Relaxed structures: P-4m2 HgCdTe2(100) [zincblende (110)] on P-4m2 InGaP2(100) [zincblende (110)]

3 cells of HgCdTe2(100) on 4 of InGaP2(100), with [011] along [010]; the film is strained by +1.0% and −0.6% in the plane and +0.0% along its normal. The learned potential PET-MAD placed the film on the substrate, for up to three pairs of terminations. DFT then relaxed up to 6 Å on each side of the interface, with the rest of the substrate held and the rest of the film rigid, and the same atoms of each slab alone.

The interface (15 Cd, 24 Ga, 15 Hg, 24 In, 48 P and 30 Te atoms), relaxed in r2SCAN+rVV10:
156
Lattice="7.9693 0 0 0 11.4185 0 0 0 60.48" pbc="T T F"
P 3.98 1.449 7.505
P 7.965 1.449 7.505
P 3.98 7.159 7.505
P 7.965 7.159 7.505
Ga 1.989 2.497 8.199
Ga 5.973 2.497 8.199
Ga 1.989 8.206 8.199
Ga 5.973 8.206 8.199
In 0.002 0.016 9.642
In 3.986 0.016 9.642
In 0.002 5.725 9.642
In 3.986 5.725 9.642
P 1.992 4.179 9.817
P 5.977 4.179 9.817
P 1.992 9.888 9.817
P 5.977 9.888 9.817
P 0.002 1.523 11.726
P 3.986 1.523 11.726
P 0.002 7.232 11.726
P 3.986 7.232 11.726
Ga 1.995 2.837 11.79
Ga 5.979 2.837 11.79
Ga 1.995 8.547 11.79
Ga 5.979 8.547 11.79
In 0 0 13.749
In 3.985 0 13.749
P 1.992 4.161 13.749
P 5.977 4.161 13.749
In 0 5.709 13.749
In 3.985 5.709 13.749
P 1.992 9.87 13.749
P 5.977 9.87 13.749
P 0 1.548 15.741
P 3.985 1.548 15.741
Ga 1.992 2.855 15.741
Ga 5.977 2.855 15.741
P 0 7.257 15.741
P 3.985 7.257 15.741
Ga 1.992 8.564 15.741
Ga 5.977 8.564 15.741
In 0 0 17.733
In 3.985 0 17.733
P 1.992 4.161 17.733
P 5.977 4.161 17.733
In 0 5.709 17.733
In 3.985 5.709 17.733
P 1.992 9.87 17.733
P 5.977 9.87 17.733
P 0 1.548 19.726
P 3.985 1.548 19.726
Ga 1.992 2.855 19.726
Ga 5.977 2.855 19.726
P 0 7.257 19.726
P 3.985 7.257 19.726
Ga 1.992 8.564 19.726
Ga 5.977 8.564 19.726
In 0 0 21.718
In 3.985 0 21.718
P 1.992 4.161 21.718
P 5.977 4.161 21.718
In 0 5.709 21.718
In 3.985 5.709 21.718
P 1.992 9.87 21.718
P 5.977 9.87 21.718
P 0 1.548 23.71
P 3.985 1.548 23.71
Ga 1.992 2.855 23.71
Ga 5.977 2.855 23.71
P 0 7.257 23.71
P 3.985 7.257 23.71
Ga 1.992 8.564 23.71
Ga 5.977 8.564 23.71
P 1.994 9.9 25.625
In 3.99 0.024 25.714
P 1.994 4.154 25.712
P 5.985 4.165 25.671
In 0.002 5.703 25.695
In 3.994 5.713 25.737
P 5.965 9.874 25.714
In 7.951 0.022 25.76
Ga 2.051 8.49 27.503
Ga 6.002 2.878 27.646
P 0.004 7.293 27.642
P 3.979 1.641 27.713
Ga 1.919 2.883 27.728
P 7.942 1.52 27.831
P 4.032 7.214 27.779
Ga 5.997 8.637 27.759
P 1.972 9.986 29.259
In 4.172 11.236 29.386
P 5.97 4.245 29.578
P 1.881 4.176 29.71
In 7.958 5.839 29.684
In 3.899 5.657 29.839
P 6.009 9.673 29.903
In 7.86 11.368 29.883
Hg 2.706 8.695 31.141
Te 6.126 2.663 31.484
Hg 1.28 2.932 31.774
Hg 7.56 7.162 31.957
Te 1.351 0.186 32.303
Te 4.278 6.939 32.361
Te 4.82 0.017 34.112
Te 2.305 3.886 34.274
Cd 4.945 2.803 34.398
Cd 7.505 10.964 34.355
Cd 2.317 6.658 34.475
Te 7.864 8.062 34.538
Te 1.069 0.145 36.612
Hg 1.084 2.986 36.619
Te 6.382 3.951 36.612
Hg 6.397 6.793 36.619
Te 3.726 7.758 36.612
Hg 3.741 10.599 36.619
Te 5.06 0.18 38.921
Cd 5.051 3.012 38.917
Te 2.404 3.986 38.921
Cd 2.395 6.818 38.917
Te 7.717 7.793 38.921
Cd 7.708 10.624 38.917
Te 1.069 0.145 41.22
Hg 1.084 2.986 41.228
Te 6.382 3.951 41.22
Hg 6.397 6.793 41.228
Te 3.726 7.758 41.22
Hg 3.741 10.599 41.228
Te 5.06 0.18 43.53
Cd 5.051 3.012 43.525
Te 2.404 3.986 43.53
Cd 2.395 6.818 43.525
Te 7.717 7.793 43.53
Cd 7.708 10.624 43.525
Te 1.069 0.145 45.829
Hg 1.084 2.986 45.836
Te 6.382 3.951 45.829
Hg 6.397 6.793 45.836
Te 3.726 7.758 45.829
Hg 3.741 10.599 45.836
Te 5.06 0.18 48.138
Cd 5.051 3.012 48.134
Te 2.404 3.986 48.138
Cd 2.395 6.818 48.134
Te 7.717 7.793 48.138
Cd 7.708 10.624 48.134
Te 1.112 0.208 50.387
Te 6.425 4.014 50.387
Te 3.769 7.821 50.387
Hg 1.162 3.079 50.553
Hg 6.475 6.886 50.553
Hg 3.818 10.692 50.553
Cd 4.7 2.746 52.151
Cd 2.043 6.553 52.151
Cd 7.356 10.359 52.151
Te 4.954 0.093 52.973
Te 2.298 3.899 52.973
Te 7.611 7.705 52.973

The strained slab of P-4m2 HgCdTe2(100) [zincblende (110)] alone (15 Cd, 15 Hg and 30 Te atoms), relaxed in r2SCAN+rVV10:
60
Lattice="7.9693 0 0 0 11.4185 0 0 0 34.56" pbc="T T F"
Te 0.986 0.062 6.713
Te 6.299 3.868 6.712
Te 3.642 7.675 6.713
Hg 0.712 2.696 7.52
Hg 6.024 6.502 7.52
Hg 3.368 10.309 7.52
Cd 5.126 3.017 9.115
Cd 2.468 6.824 9.116
Cd 7.782 10.629 9.115
Te 5.117 0.174 9.252
Te 2.461 3.981 9.252
Te 7.773 7.786 9.252
Te 1.071 0.124 11.504
Hg 1.086 2.965 11.511
Te 6.384 3.93 11.504
Hg 6.399 6.771 11.511
Te 3.727 7.736 11.504
Hg 3.743 10.577 11.511
Te 5.062 0.159 13.813
Cd 5.053 2.991 13.809
Te 2.405 3.965 13.813
Cd 2.397 6.797 13.809
Te 7.718 7.771 13.813
Cd 7.709 10.603 13.809
Te 1.071 0.124 16.112
Hg 1.086 2.965 16.119
Te 6.384 3.93 16.112
Hg 6.399 6.771 16.119
Te 3.727 7.736 16.112
Hg 3.743 10.577 16.119
Te 5.062 0.159 18.421
Cd 5.053 2.991 18.417
Te 2.405 3.965 18.421
Cd 2.397 6.797 18.417
Te 7.718 7.771 18.421
Cd 7.709 10.603 18.417
Te 1.071 0.124 20.721
Hg 1.086 2.965 20.728
Te 6.384 3.93 20.721
Hg 6.399 6.771 20.728
Te 3.727 7.736 20.721
Hg 3.743 10.577 20.728
Te 5.062 0.159 23.03
Cd 5.053 2.991 23.026
Te 2.405 3.965 23.03
Cd 2.397 6.797 23.026
Te 7.718 7.771 23.03
Cd 7.709 10.603 23.026
Te 1.114 0.187 25.279
Te 6.427 3.993 25.279
Te 3.771 7.799 25.279
Hg 1.163 3.058 25.445
Hg 6.476 6.864 25.445
Hg 3.82 10.671 25.445
Cd 4.702 2.725 27.043
Cd 2.045 6.531 27.043
Cd 7.358 10.337 27.043
Te 4.956 0.072 27.865
Te 2.3 3.878 27.865
Te 7.613 7.684 27.865

The interface (15 Cd, 24 Ga, 15 Hg, 24 In, 48 P and 30 Te atoms), relaxed in r2SCAN+rVV10:
156
Lattice="7.9693 0 0 0 11.4185 0 0 0 60.48" pbc="T T F"
P 3.98 1.449 7.576
P 7.965 1.449 7.576
P 3.98 7.159 7.576
P 7.965 7.159 7.576
Ga 1.989 2.497 8.27
Ga 5.973 2.497 8.27
Ga 1.989 8.206 8.27
Ga 5.973 8.206 8.27
In 0.002 0.016 9.713
In 3.986 0.016 9.713
In 0.002 5.725 9.713
In 3.986 5.725 9.713
P 1.992 4.179 9.888
P 5.977 4.179 9.888
P 1.992 9.888 9.888
P 5.977 9.888 9.888
P 0.002 1.523 11.797
P 3.986 1.523 11.797
P 0.002 7.232 11.797
P 3.986 7.232 11.797
Ga 1.995 2.837 11.861
Ga 5.979 2.837 11.861
Ga 1.995 8.547 11.861
Ga 5.979 8.547 11.861
In 0 0 13.82
In 3.985 0 13.82
P 1.992 4.161 13.82
P 5.977 4.161 13.82
In 0 5.709 13.82
In 3.985 5.709 13.82
P 1.992 9.87 13.82
P 5.977 9.87 13.82
P 0 1.548 15.812
P 3.985 1.548 15.812
Ga 1.992 2.855 15.812
Ga 5.977 2.855 15.812
P 0 7.257 15.812
P 3.985 7.257 15.812
Ga 1.992 8.564 15.812
Ga 5.977 8.564 15.812
In 0 0 17.804
In 3.985 0 17.804
P 1.992 4.161 17.804
P 5.977 4.161 17.804
In 0 5.709 17.804
In 3.985 5.709 17.804
P 1.992 9.87 17.804
P 5.977 9.87 17.804
P 0 1.548 19.797
P 3.985 1.548 19.797
Ga 1.992 2.855 19.797
Ga 5.977 2.855 19.797
P 0 7.257 19.797
P 3.985 7.257 19.797
Ga 1.992 8.564 19.797
Ga 5.977 8.564 19.797
In 0 0 21.789
In 3.985 0 21.789
P 1.992 4.161 21.789
P 5.977 4.161 21.789
In 0 5.709 21.789
In 3.985 5.709 21.789
P 1.992 9.87 21.789
P 5.977 9.87 21.789
P 0 1.548 23.781
P 3.985 1.548 23.781
Ga 1.992 2.855 23.781
Ga 5.977 2.855 23.781
P 0 7.257 23.781
P 3.985 7.257 23.781
Ga 1.992 8.564 23.781
Ga 5.977 8.564 23.781
P 2.009 4.16 25.748
P 5.973 9.892 25.733
In 3.966 0.022 25.819
In 7.959 0.024 25.779
P 5.978 4.152 25.772
In 0.013 5.697 25.787
In 3.996 5.709 25.774
P 1.977 9.877 25.784
Ga 6.05 8.498 27.639
P 4.035 7.245 27.745
P 7.927 1.649 27.782
Ga 1.968 2.904 27.75
Ga 5.865 2.92 27.804
P 0.059 7.211 27.807
Ga 2.062 8.557 27.771
P 3.928 1.548 27.878
In 0.139 11.18 29.365
P 1.93 4.338 29.639
P 6.07 9.775 29.59
P 5.776 4.192 29.791
In 4.061 11.266 29.77
In 7.764 5.711 29.859
P 2.089 9.724 29.86
In 3.947 5.97 29.972
Te 2.029 2.684 31.51
Cd 2.737 7.765 31.606
Cd 4.935 2.996 31.847
Cd 6.843 9.551 32.057
Te 7.959 7.029 32.358
Te 4.899 0.209 32.476
Te 0.515 11.38 34.051
Hg 0.827 2.903 34.207
Te 6.092 3.844 34.283
Te 3.494 7.853 34.358
Hg 5.943 6.605 34.464
Hg 3.09 10.666 34.526
Te 4.788 0.091 36.567
Cd 4.779 2.923 36.563
Te 2.131 3.898 36.567
Cd 2.123 6.729 36.563
Te 7.444 7.704 36.567
Cd 7.436 10.536 36.563
Te 0.797 0.057 38.866
Hg 0.812 2.898 38.873
Te 6.11 3.863 38.866
Hg 6.125 6.704 38.873
Te 3.454 7.669 38.866
Hg 3.469 10.51 38.873
Te 4.788 0.091 41.175
Cd 4.779 2.923 41.171
Te 2.131 3.898 41.175
Cd 2.123 6.729 41.171
Te 7.444 7.704 41.175
Cd 7.436 10.536 41.171
Te 0.797 0.057 43.475
Hg 0.812 2.898 43.482
Te 6.11 3.863 43.475
Hg 6.125 6.704 43.482
Te 3.454 7.669 43.475
Hg 3.469 10.51 43.482
Te 4.788 0.091 45.784
Cd 4.779 2.923 45.78
Te 2.131 3.898 45.784
Cd 2.123 6.729 45.78
Te 7.444 7.704 45.784
Cd 7.436 10.536 45.78
Te 0.797 0.057 48.083
Hg 0.812 2.898 48.09
Te 6.11 3.863 48.083
Hg 6.125 6.704 48.09
Te 3.454 7.669 48.083
Hg 3.469 10.51 48.09
Te 4.837 0.097 50.372
Te 2.18 3.904 50.372
Te 7.493 7.71 50.372
Cd 4.848 2.943 50.458
Cd 2.192 6.749 50.458
Cd 7.504 10.555 50.458
Hg 0.434 2.619 52.109
Hg 5.747 6.425 52.109
Hg 3.091 10.231 52.109
Te 6.003 3.779 52.897
Te 3.347 7.585 52.897
Te 0.69 11.392 52.897

The strained slab of P-4m2 HgCdTe2(100) [zincblende (110)] alone (15 Cd, 15 Hg and 30 Te atoms), relaxed in r2SCAN+rVV10:
60
Lattice="7.9693 0 0 0 11.4185 0 0 0 34.56" pbc="T T F"
Te 2.05 3.8 6.707
Te 7.363 7.606 6.707
Te 4.706 11.412 6.707
Cd 4.442 2.639 7.524
Cd 1.786 6.445 7.524
Cd 7.099 10.251 7.524
Hg 0.904 2.968 9.117
Hg 6.217 6.774 9.117
Hg 3.561 10.58 9.117
Te 0.856 0.097 9.283
Te 6.169 3.904 9.283
Te 3.513 7.71 9.283
Te 4.796 0.07 11.534
Cd 4.787 2.902 11.529
Te 2.139 3.876 11.534
Cd 2.13 6.708 11.529
Te 7.452 7.682 11.534
Cd 7.443 10.514 11.529
Te 0.805 0.035 13.833
Hg 0.82 2.876 13.84
Te 6.118 3.841 13.833
Hg 6.133 6.682 13.84
Te 3.461 7.647 13.833
Hg 3.476 10.488 13.84
Te 4.796 0.07 16.142
Cd 4.787 2.902 16.138
Te 2.139 3.876 16.142
Cd 2.13 6.708 16.138
Te 7.452 7.682 16.142
Cd 7.443 10.514 16.138
Te 0.805 0.035 18.441
Hg 0.82 2.876 18.448
Te 6.118 3.841 18.441
Hg 6.133 6.682 18.448
Te 3.461 7.647 18.441
Hg 3.476 10.488 18.448
Cd 4.787 2.902 20.746
Cd 2.13 6.708 20.746
Cd 7.443 10.514 20.746
Te 4.796 0.07 20.75
Te 2.139 3.876 20.75
Te 7.452 7.682 20.75
Te 0.805 0.035 23.05
Te 6.118 3.841 23.05
Te 3.461 7.647 23.05
Hg 0.82 2.876 23.057
Hg 6.133 6.682 23.057
Hg 3.476 10.488 23.057
Te 4.845 0.076 25.338
Te 2.188 3.882 25.338
Te 7.501 7.688 25.338
Cd 4.856 2.921 25.424
Cd 2.199 6.727 25.424
Cd 7.512 10.534 25.424
Hg 0.442 2.597 27.076
Hg 5.755 6.403 27.076
Hg 3.099 10.21 27.076
Te 6.011 3.758 27.864
Te 3.354 7.564 27.864
Te 0.698 11.37 27.864

The interface (15 Cd, 24 Ga, 15 Hg, 24 In, 48 P and 30 Te atoms), relaxed in r2SCAN+rVV10:
156
Lattice="7.9693 0 0 0 11.4185 0 0 0 60.48" pbc="T T F"
P 1.987 3.951 7.635
P 5.971 3.951 7.635
P 1.987 9.66 7.635
P 5.971 9.66 7.635
In 3.978 5.305 8.202
In 7.963 5.305 8.202
In 3.978 11.014 8.202
In 7.963 11.014 8.202
Ga 1.994 2.845 9.745
Ga 5.979 2.845 9.745
Ga 1.994 8.554 9.745
Ga 5.979 8.554 9.745
P 0.001 1.534 9.775
P 3.986 1.534 9.775
P 0.001 7.243 9.775
P 3.986 7.243 9.775
P 1.992 4.134 11.775
P 5.976 4.134 11.775
In 0.001 5.697 11.807
In 3.986 5.697 11.807
P 1.992 9.843 11.775
P 5.976 9.843 11.775
In 0.001 11.406 11.807
In 3.986 11.406 11.807
P 0 1.548 13.776
P 3.985 1.548 13.776
Ga 1.992 2.855 13.776
Ga 5.977 2.855 13.776
P 0 7.257 13.776
P 3.985 7.257 13.776
Ga 1.992 8.564 13.776
Ga 5.977 8.564 13.776
In 0 0 15.768
In 3.985 0 15.768
P 1.992 4.161 15.768
P 5.977 4.161 15.768
In 0 5.709 15.768
In 3.985 5.709 15.768
P 1.992 9.87 15.768
P 5.977 9.87 15.768
P 0 1.548 17.76
P 3.985 1.548 17.76
Ga 1.992 2.855 17.76
Ga 5.977 2.855 17.76
P 0 7.257 17.76
P 3.985 7.257 17.76
Ga 1.992 8.564 17.76
Ga 5.977 8.564 17.76
In 0 0 19.753
In 3.985 0 19.753
P 1.992 4.161 19.753
P 5.977 4.161 19.753
In 0 5.709 19.753
In 3.985 5.709 19.753
P 1.992 9.87 19.753
P 5.977 9.87 19.753
P 0 1.548 21.745
P 3.985 1.548 21.745
Ga 1.992 2.855 21.745
Ga 5.977 2.855 21.745
P 0 7.257 21.745
P 3.985 7.257 21.745
Ga 1.992 8.564 21.745
Ga 5.977 8.564 21.745
In 0 0 23.737
In 3.985 0 23.737
P 1.992 4.161 23.737
P 5.977 4.161 23.737
In 0 5.709 23.737
In 3.985 5.709 23.737
P 1.992 9.87 23.737
P 5.977 9.87 23.737
Ga 1.987 2.826 25.678
Ga 6.002 2.82 25.723
P 3.975 7.27 25.722
Ga 1.972 8.577 25.749
Ga 5.973 8.562 25.684
P 0.017 1.506 25.776
P 3.991 1.535 25.754
P 7.953 7.252 25.759
P 1.958 4.21 27.571
In 4.043 5.6 27.627
P 5.982 9.949 27.636
P 6.035 4.104 27.718
In 0.032 0.003 27.843
In 3.948 0.038 27.809
In 7.96 5.769 27.835
P 2.001 9.864 27.784
Ga 6.128 8.214 29.15
Ga 1.904 3.002 29.553
P 4.101 7.158 29.578
Ga 2.037 8.37 29.644
P 3.841 1.623 29.788
P 7.868 1.658 29.814
Ga 5.818 2.943 29.796
P 0.035 7.134 29.987
Hg 1.564 4.331 31.655
Hg 3.259 0.43 31.859
Hg 4.871 6.874 31.997
Te 6.129 4.35 32.061
Te 2.774 9.056 32.148
Te 0.396 1.086 32.19
Te 6.571 8.423 33.989
Cd 4.279 3.863 34.129
Cd 1.307 7.834 34.235
Cd 6.776 11.217 34.228
Te 1.712 5.019 34.342
Te 4.28 1.068 34.358
Hg 2.858 0.003 36.49
Te 0.187 0.968 36.483
Hg 0.202 3.809 36.49
Te 5.5 4.775 36.483
Hg 5.515 7.616 36.49
Te 2.843 8.581 36.483
Cd 6.825 0.029 38.788
Te 4.178 1.003 38.792
Cd 4.169 3.835 38.788
Te 1.521 4.809 38.792
Cd 1.512 7.641 38.788
Te 6.834 8.616 38.792
Hg 2.858 0.003 41.098
Te 0.187 0.968 41.091
Hg 0.202 3.809 41.098
Te 5.5 4.775 41.091
Hg 5.515 7.616 41.098
Te 2.843 8.581 41.091
Cd 6.825 0.029 43.396
Te 4.178 1.003 43.4
Cd 4.169 3.835 43.396
Te 1.521 4.809 43.4
Cd 1.512 7.641 43.396
Te 6.834 8.616 43.4
Hg 2.858 0.003 45.707
Te 0.187 0.968 45.699
Hg 0.202 3.809 45.707
Te 5.5 4.775 45.699
Hg 5.515 7.616 45.707
Te 2.843 8.581 45.699
Cd 6.825 0.029 48.004
Te 4.178 1.003 48.008
Cd 4.169 3.835 48.004
Te 1.521 4.809 48.008
Cd 1.512 7.641 48.004
Te 6.834 8.616 48.008
Te 0.23 1.031 50.258
Te 5.543 4.838 50.258
Te 2.886 8.644 50.258
Hg 2.936 0.097 50.424
Hg 0.279 3.903 50.424
Hg 5.592 7.709 50.424
Cd 3.817 3.569 52.021
Cd 1.161 7.376 52.021
Cd 6.474 11.182 52.021
Te 4.072 0.916 52.843
Te 1.415 4.722 52.843
Te 6.728 8.528 52.843
